Relaxed structures: I4/mcm Cr5B3(101) on P42/n Zr3Ge(100)

2 cells of Cr5B3(101) on 1 of Zr3Ge(100), with [010] along [001]; the film is strained by +1.0% and −1.3% in the plane and +0.2% along its normal. The learned potential PET-MAD placed the film on the substrate, for up to three pairs of terminations. DFT then relaxed up to 6 Å on each side of the interface, with the rest of the substrate held and the rest of the film rigid, and the same atoms of each slab alone.

The interface (30 B, 50 Cr, 12 Ge and 36 Zr atoms), relaxed in r2SCAN+rVV10:
128
Lattice="5.4603 0 0 0 11.0786 0 0 0 40.96" pbc="T T F"
Ge 1.274 3.308 6.552
Zr 4.08 3.885 6.563
Zr 2.435 10.018 7.267
Zr 5.428 0.938 7.436
Zr 1.501 5.831 7.707
Zr 5.366 8.645 8.134
Ge 4.264 6.015 8.251
Zr 2.728 1.977 8.512
Zr 0.044 3.531 9.277
Ge 3.926 10.632 9.423
Zr 2.703 7.966 9.592
Zr 1.232 10.804 10.115
Zr 2.872 4.658 10.433
Zr 0.177 6.695 10.66
Ge 1.59 2.29 11.226
Zr 4.265 1.544 11.367
Zr 4.251 9.531 11.955
Ge 1.566 8.812 12.119
Zr 0.182 4.361 12.567
Zr 2.912 6.447 12.838
Zr 1.209 0.295 13.207
Zr 2.769 3.147 13.657
Ge 3.894 0.459 13.927
Zr 0.039 7.536 14.052
Zr 2.691 9.081 14.807
Ge 4.296 5.08 14.932
Zr 5.421 2.392 15.202
Zr 1.521 5.244 15.652
Zr 5.278 10.171 16.021
Zr 2.548 1.178 16.291
Ge 1.164 7.806 16.74
Zr 3.939 7.087 16.904
Zr 3.95 4.066 17.596
Ge 1.164 3.38 17.693
Zr 2.477 9.873 17.983
Zr 5.224 1.002 18.299
Zr 1.589 5.973 18.887
Zr 5.331 8.737 19.034
Zr 2.566 1.96 19.561
Ge 4.381 6.125 19.621
Ge 3.755 10.619 20.162
Zr 0.042 3.637 20.499
Zr 0.926 10.384 21.237
Zr 3.332 8.178 21.412
Zr 3.009 4.448 21.495
Ge 1.384 2.094 22.135
Zr 0.563 6.571 22.237
Zr 3.753 0.934 22.429
B 4.899 4.571 22.981
B 2.381 10.029 23.056
Cr 1.477 4.362 23.611
Cr 3.341 6.014 23.705
Cr 4.414 9.828 23.709
Cr 0.773 0.373 23.769
Cr 5.237 2.66 23.909
Cr 2.54 8.12 23.915
B 3.596 3.966 24.015
B 0.975 9.416 23.956
Cr 2.479 2.221 24.523
Cr 5.2 7.746 24.531
B 4.324 0.885 24.846
B 1.499 6.405 24.783
Cr 5.206 5.116 25.083
Cr 2.545 10.619 25.112
B 0.929 3.331 25.466
B 3.677 8.851 25.494
Cr 2.506 4.69 25.88
Cr 5.275 10.212 25.898
Cr 4.284 3.026 25.998
Cr 1.571 8.556 26.023
Cr 0.63 1.314 26.161
Cr 3.342 6.84 26.153
B 2.21 2.698 26.567
B 4.949 8.22 26.573
Cr 3.373 0.919 26.889
Cr 0.632 6.451 26.881
B 4.301 5.133 27.184
B 1.591 10.671 27.192
Cr 0.627 3.809 27.518
Cr 3.374 9.341 27.534
B 4.939 2.028 27.825
B 2.207 7.56 27.831
Cr 3.36 3.408 28.27
Cr 0.637 8.947 28.273
Cr 1.565 1.717 28.393
Cr 4.296 7.256 28.393
Cr 5.236 0.03 28.514
Cr 2.506 5.569 28.514
B 3.653 1.411 28.954
B 0.923 6.951 28.954
Cr 5.231 5.164 29.261
Cr 2.5 10.703 29.261
B 1.571 3.849 29.578
B 4.301 9.389 29.578
Cr 5.227 2.54 29.885
Cr 2.497 8.079 29.885
B 0.921 0.737 30.186
B 3.651 6.277 30.186
Cr 2.501 2.125 30.634
Cr 5.232 7.664 30.634
Cr 4.287 0.436 30.751
Cr 1.557 5.975 30.751
Cr 3.36 4.29 30.897
Cr 0.63 9.829 30.897
B 2.198 0.127 31.333
B 4.928 5.666 31.333
Cr 0.638 3.902 31.616
Cr 3.369 9.441 31.616
B 4.275 2.611 31.955
B 1.545 8.15 31.955
Cr 0.591 1.307 32.182
Cr 3.321 6.846 32.182
B 2.224 4.99 32.561
B 4.954 10.529 32.561
Cr 3.38 0.856 32.995
Cr 0.65 6.395 32.995
Cr 2.469 2.995 33.23
Cr 4.304 4.743 33.249
Cr 5.199 8.534 33.23
Cr 1.573 10.282 33.249
B 0.959 4.407 33.722
B 3.689 9.947 33.722
Cr 5.365 2.555 33.858
Cr 2.635 8.095 33.858
B 1.574 1.242 34.104
B 4.304 6.781 34.104
Cr 5.319 0.121 34.444
Cr 2.589 5.66 34.444

The strained slab of I4/mcm Cr5B3(101) alone (30 B and 50 Cr atoms), relaxed in r2SCAN+rVV10:
80
Lattice="5.4603 0 0 0 11.0786 0 0 0 25.6" pbc="T T F"
B 4.859 4.549 7.12
B 2.129 10.089 7.12
Cr 1.446 4.556 7.695
Cr 4.176 10.096 7.695
Cr 0.785 0.501 7.803
Cr 3.515 6.04 7.803
Cr 5.216 2.655 7.91
B 3.499 3.897 7.871
Cr 2.486 8.195 7.91
B 0.769 9.437 7.871
Cr 2.467 2.164 8.516
Cr 5.197 7.703 8.516
B 4.283 0.917 8.849
B 1.553 6.456 8.849
Cr 5.226 5.115 9.158
Cr 2.496 10.655 9.158
B 0.964 3.331 9.425
B 3.695 8.871 9.425
Cr 2.513 4.706 9.881
Cr 5.243 10.245 9.881
Cr 4.294 3.03 9.976
Cr 1.564 8.569 9.976
Cr 0.626 1.319 10.156
Cr 3.356 6.858 10.156
B 2.213 2.708 10.549
B 4.943 8.247 10.549
Cr 3.35 0.935 10.896
Cr 0.62 6.474 10.896
B 4.296 5.148 11.211
B 1.566 10.688 11.211
Cr 0.633 3.812 11.51
Cr 3.363 9.352 11.51
B 4.925 2.05 11.818
B 2.195 7.59 11.818
Cr 3.35 3.428 12.265
Cr 0.62 8.967 12.265
Cr 1.558 1.74 12.389
Cr 4.288 7.279 12.389
Cr 5.228 0.053 12.51
Cr 2.498 5.593 12.51
B 3.645 1.435 12.95
B 0.915 6.974 12.95
Cr 5.223 5.187 13.257
Cr 2.492 10.726 13.257
B 1.563 3.873 13.575
B 4.293 9.412 13.575
Cr 5.219 2.563 13.881
Cr 2.489 8.102 13.881
B 0.913 0.76 14.182
B 3.643 6.3 14.182
Cr 2.493 2.148 14.63
Cr 5.224 7.687 14.63
Cr 4.279 0.459 14.747
Cr 1.549 5.999 14.747
Cr 3.352 4.313 14.893
Cr 0.622 9.853 14.893
B 2.19 0.15 15.329
B 4.921 5.689 15.329
Cr 0.631 3.925 15.612
Cr 3.361 9.465 15.612
B 4.267 2.634 15.951
B 1.537 8.173 15.951
Cr 0.583 1.33 16.178
Cr 3.313 6.87 16.178
B 2.216 5.013 16.557
B 4.946 10.552 16.557
Cr 3.372 0.879 16.991
Cr 0.642 6.419 16.991
Cr 2.461 3.018 17.226
Cr 4.296 4.766 17.245
Cr 5.191 8.557 17.226
Cr 1.565 10.306 17.245
B 0.951 4.431 17.718
B 3.681 9.97 17.718
Cr 5.357 2.579 17.854
Cr 2.627 8.118 17.854
B 1.566 1.265 18.1
B 4.297 6.804 18.1
Cr 5.311 0.144 18.44
Cr 2.581 5.684 18.44

The interface (30 B, 50 Cr, 12 Ge and 36 Zr atoms), relaxed in r2SCAN+rVV10:
128
Lattice="5.4603 0 0 0 11.0786 0 0 0 40.96" pbc="T T F"
Ge 1.274 3.308 6.676
Zr 4.08 3.885 6.686
Zr 2.435 10.018 7.39
Zr 5.428 0.938 7.559
Zr 1.501 5.831 7.83
Zr 5.366 8.645 8.258
Ge 4.264 6.015 8.375
Zr 2.728 1.977 8.635
Zr 0.044 3.531 9.4
Ge 3.926 10.632 9.546
Zr 2.703 7.966 9.715
Zr 1.232 10.804 10.239
Zr 2.872 4.658 10.556
Zr 0.177 6.695 10.783
Ge 1.59 2.29 11.35
Zr 4.265 1.544 11.49
Zr 4.251 9.531 12.078
Ge 1.566 8.812 12.242
Zr 0.182 4.361 12.691
Zr 2.912 6.447 12.961
Zr 1.209 0.295 13.33
Zr 2.769 3.147 13.78
Ge 3.894 0.459 14.05
Zr 0.039 7.536 14.175
Zr 2.691 9.081 14.931
Ge 4.296 5.08 15.055
Zr 5.421 2.392 15.325
Zr 1.521 5.244 15.775
Zr 5.278 10.171 16.144
Zr 2.548 1.178 16.415
Ge 1.164 7.806 16.863
Zr 3.939 7.087 17.027
Zr 3.875 4.002 17.649
Ge 1.077 3.306 17.773
Zr 2.655 9.821 18.206
Zr 5.116 0.941 18.603
Zr 1.591 5.899 18.878
Zr 5.43 8.747 19.224
Zr 2.445 1.785 19.578
Ge 4.402 6.103 19.621
Zr 5.419 3.679 20.442
Ge 3.779 10.486 20.666
Zr 2.794 4.479 21.476
Zr 3.316 7.864 21.455
Zr 1.079 10.147 21.705
Ge 1.088 1.858 21.998
Zr 0.611 6.786 22.068
Zr 3.776 1.611 22.328
B 2.588 6.067 23.194
B 0.001 0.381 23.361
Cr 0.776 4.534 23.407
Cr 3.69 10.127 23.358
B 4.734 8.347 23.533
B 2.086 2.859 23.627
Cr 2.592 8.128 24.11
Cr 5.436 2.567 24.222
Cr 3.522 4.262 24.151
Cr 4.362 6.406 24.348
Cr 0.788 9.747 24.275
Cr 1.767 0.859 24.389
B 0.531 7.72 24.618
B 3.343 2.239 24.7
Cr 4.426 0.442 25.126
Cr 1.64 5.978 25.065
B 5.342 4.665 25.405
B 2.661 10.179 25.366
Cr 1.725 3.331 25.699
Cr 4.417 8.837 25.669
B 0.565 1.558 26.032
B 3.241 7.094 25.988
Cr 4.427 2.922 26.449
Cr 1.678 8.453 26.428
Cr 2.648 1.246 26.579
Cr 5.343 6.79 26.562
Cr 3.568 5.104 26.699
Cr 0.855 10.635 26.712
B 1.978 6.473 27.127
B 4.733 0.935 27.151
Cr 0.829 4.692 27.447
Cr 3.565 10.224 27.447
B 5.357 8.907 27.741
B 2.634 3.378 27.758
Cr 0.848 2.05 28.082
Cr 3.558 7.592 28.062
B 1.988 0.261 28.387
B 4.718 5.801 28.387
Cr 3.572 1.642 28.826
Cr 0.842 7.182 28.826
Cr 2.631 5.497 28.948
Cr 5.362 11.036 28.948
Cr 4.422 3.81 29.067
Cr 1.692 9.35 29.067
B 0.544 5.193 29.509
B 3.274 10.732 29.509
Cr 1.701 3.409 29.809
Cr 4.432 8.948 29.809
B 5.363 2.099 30.125
B 2.632 7.638 30.125
Cr 1.698 0.777 30.442
Cr 4.428 6.316 30.442
B 3.285 4.524 30.76
B 0.555 10.063 30.76
Cr 4.436 0.375 31.17
Cr 1.705 5.915 31.17
Cr 5.365 4.208 31.341
Cr 2.635 9.748 31.341
Cr 3.603 2.551 31.466
Cr 0.873 8.09 31.466
B 2.012 3.918 31.868
B 4.742 9.457 31.868
Cr 0.834 2.142 32.143
Cr 3.564 7.681 32.143
B 2.661 0.813 32.446
B 5.391 6.352 32.446
Cr 3.569 5.099 32.807
Cr 0.838 10.638 32.807
B 4.681 3.303 33.372
Cr 0.871 4.636 33.442
B 1.95 8.843 33.372
Cr 3.601 10.175 33.442
Cr 4.531 1.209 33.634
Cr 2.583 2.794 33.636
Cr 1.801 6.748 33.634
Cr 5.313 8.333 33.636
B 0.564 2.637 34.24
B 3.294 8.176 34.24
Cr 1.662 0.861 34.328
Cr 4.392 6.4 34.328

The strained slab of I4/mcm Cr5B3(101) alone (30 B and 50 Cr atoms), relaxed in r2SCAN+rVV10:
80
Lattice="5.4603 0 0 0 11.0786 0 0 0 25.6" pbc="T T F"
B 0 0.364 7.293
B 2.73 5.903 7.293
Cr 1.005 4.621 7.46
Cr 3.736 10.161 7.46
B 2.006 2.811 7.596
B 4.736 8.35 7.596
Cr 5.406 2.504 8.104
Cr 3.52 4.188 8.128
Cr 2.676 8.043 8.104
Cr 0.789 9.727 8.128
Cr 1.645 0.85 8.409
Cr 4.376 6.389 8.409
B 3.304 2.144 8.499
B 0.574 7.683 8.499
Cr 4.379 0.409 9.082
Cr 1.649 5.948 9.082
B 5.335 4.624 9.353
B 2.605 10.163 9.352
Cr 1.703 3.313 9.684
Cr 4.433 8.852 9.684
B 0.525 1.563 9.99
B 3.255 7.102 9.99
Cr 4.405 2.911 10.385
Cr 1.675 8.45 10.385
Cr 2.634 1.262 10.544
Cr 5.365 6.801 10.544
Cr 3.572 5.09 10.671
Cr 0.842 10.63 10.671
B 4.717 0.936 11.118
B 1.986 6.475 11.118
Cr 0.831 4.678 11.423
Cr 3.561 10.217 11.423
B 2.63 3.369 11.729
B 5.36 8.908 11.729
Cr 0.83 2.047 12.045
Cr 3.56 7.587 12.045
B 1.983 0.258 12.36
B 4.713 5.798 12.36
Cr 3.567 1.639 12.8
Cr 0.837 7.179 12.8
Cr 2.627 5.494 12.922
Cr 5.357 11.033 12.922
Cr 4.417 3.807 13.04
Cr 1.687 9.347 13.04
B 0.539 5.19 13.482
B 3.269 10.729 13.482
Cr 1.697 3.406 13.783
Cr 4.427 8.945 13.783
B 5.358 2.096 14.098
B 2.628 7.635 14.098
Cr 1.693 0.773 14.416
Cr 4.423 6.313 14.416
B 3.28 4.521 14.733
B 0.55 10.06 14.733
Cr 4.431 0.372 15.143
Cr 1.701 5.911 15.143
Cr 5.36 4.205 15.314
Cr 2.63 9.745 15.314
Cr 3.599 2.548 15.439
Cr 0.869 8.087 15.439
B 2.008 3.915 15.841
B 4.738 9.454 15.841
Cr 0.829 2.139 16.116
Cr 3.559 7.678 16.116
B 2.656 0.809 16.42
B 5.386 6.349 16.42
Cr 3.564 5.096 16.781
Cr 0.834 10.635 16.781
B 4.676 3.3 17.345
B 1.946 8.84 17.345
Cr 0.866 4.633 17.415
Cr 3.596 10.172 17.415
Cr 4.527 1.206 17.607
Cr 2.579 2.791 17.609
Cr 1.796 6.745 17.607
Cr 5.309 8.33 17.609
B 0.559 2.634 18.214
B 3.289 8.173 18.214
Cr 1.657 0.858 18.301
Cr 4.388 6.397 18.301

The interface (30 B, 50 Cr, 12 Ge and 36 Zr atoms), relaxed in r2SCAN+rVV10:
128
Lattice="5.4603 0 0 0 11.0786 0 0 0 40.96" pbc="T T F"
Ge 1.363 7.91 6.558
Zr 4.044 7.181 6.69
Ge 1.189 3.239 7.25
Zr 4.011 4.002 7.194
Zr 2.559 9.992 7.879
Zr 5.386 0.949 8.161
Zr 1.455 5.771 8.273
Zr 5.376 8.69 8.889
Ge 4.235 5.976 9.101
Zr 2.7 2.026 9.207
Zr 0.007 3.51 9.987
Ge 3.914 10.656 10.142
Zr 2.721 7.941 10.32
Zr 1.229 10.797 10.818
Zr 2.869 4.634 11.19
Zr 0.156 6.697 11.47
Ge 1.566 2.267 11.919
Zr 4.251 1.547 12.082
Zr 4.251 9.531 12.673
Ge 1.566 8.812 12.837
Zr 0.182 4.361 13.286
Zr 2.912 6.447 13.556
Zr 1.209 0.295 13.925
Zr 2.769 3.147 14.375
Ge 3.894 0.459 14.645
Zr 0.039 7.536 14.77
Zr 2.691 9.081 15.525
Ge 4.296 5.08 15.65
Zr 5.421 2.392 15.92
Zr 1.521 5.244 16.37
Zr 5.278 10.171 16.739
Zr 2.548 1.178 17.01
Ge 1.151 7.8 17.392
Zr 3.915 7.082 17.502
Zr 3.971 3.895 18.267
Ge 1.232 3.216 18.553
Zr 2.433 9.91 18.746
Zr 5.142 1.023 19.153
Zr 1.491 5.842 19.368
Zr 5.175 8.96 19.568
Ge 4.242 5.99 19.985
Zr 2.714 2.246 21.052
Ge 3.506 10.777 21.114
Zr 0.041 3.567 21.379
Zr 2.919 8.154 21.369
Zr 0.317 7.224 21.838
Zr 0.576 10.549 22.216
Zr 2.859 5.104 22.344
B 1.378 1.54 22.951
B 4.056 6.947 23.235
Cr 3.042 0.052 23.522
Cr 4.789 1.644 23.568
Cr 0.198 5.477 23.846
Cr 2.048 7.167 23.785
B 2.742 2.075 23.928
Cr 1.136 3.391 23.875
Cr 3.891 8.92 23.909
B 5.428 7.536 24.203
Cr 3.924 3.76 24.479
Cr 1.184 9.288 24.52
B 4.868 10.667 24.721
B 2.111 5.088 24.851
Cr 1.163 0.876 25.032
Cr 3.829 6.424 25.222
B 5.445 2.638 25.431
B 2.719 8.228 25.513
Cr 3.857 1.289 25.832
Cr 2.091 2.95 25.981
Cr 1.129 6.832 25.962
Cr 4.81 8.53 26.027
Cr 3.035 10.238 26.134
Cr 0.29 4.657 26.164
B 4.168 3.27 26.544
B 1.432 8.85 26.572
Cr 3.016 5.037 26.904
Cr 0.284 10.622 26.863
B 2.07 0.855 27.161
B 4.8 6.379 27.23
Cr 0.282 2.167 27.501
Cr 3.012 7.732 27.547
B 1.44 3.939 27.828
B 4.171 9.512 27.826
Cr 3.018 2.563 28.261
Cr 0.289 8.122 28.277
Cr 4.814 4.262 28.393
Cr 2.083 9.802 28.393
Cr 3.873 0.41 28.514
Cr 1.143 5.949 28.514
B 2.726 4.568 28.953
B 5.456 10.107 28.953
Cr 1.149 0.815 29.261
Cr 3.879 6.355 29.261
B 4.808 2.13 29.578
B 2.078 7.669 29.578
Cr 1.152 3.44 29.885
Cr 3.882 8.979 29.885
B 5.458 5.242 30.186
B 2.728 10.781 30.186
Cr 3.878 3.855 30.634
Cr 1.147 9.394 30.634
Cr 4.822 0.004 30.75
Cr 2.092 5.543 30.75
Cr 3.019 1.689 30.897
Cr 0.289 7.229 30.897
B 1.451 0.313 31.333
B 4.181 5.853 31.333
Cr 0.28 2.077 31.616
Cr 3.01 7.616 31.616
B 2.104 3.369 31.954
B 4.834 8.908 31.954
Cr 0.328 4.672 32.182
Cr 3.058 10.212 32.182
B 4.155 0.989 32.56
B 1.425 6.529 32.56
Cr 2.999 5.123 32.994
Cr 0.269 10.662 32.994
Cr 2.075 1.236 33.249
Cr 3.91 2.984 33.23
Cr 4.806 6.775 33.249
Cr 1.18 8.524 33.23
B 5.42 1.572 33.721
B 2.69 7.111 33.721
Cr 1.014 3.424 33.857
Cr 3.744 8.963 33.857
B 4.805 4.737 34.104
B 2.075 10.277 34.104
Cr 3.79 0.319 34.443
Cr 1.06 5.858 34.443
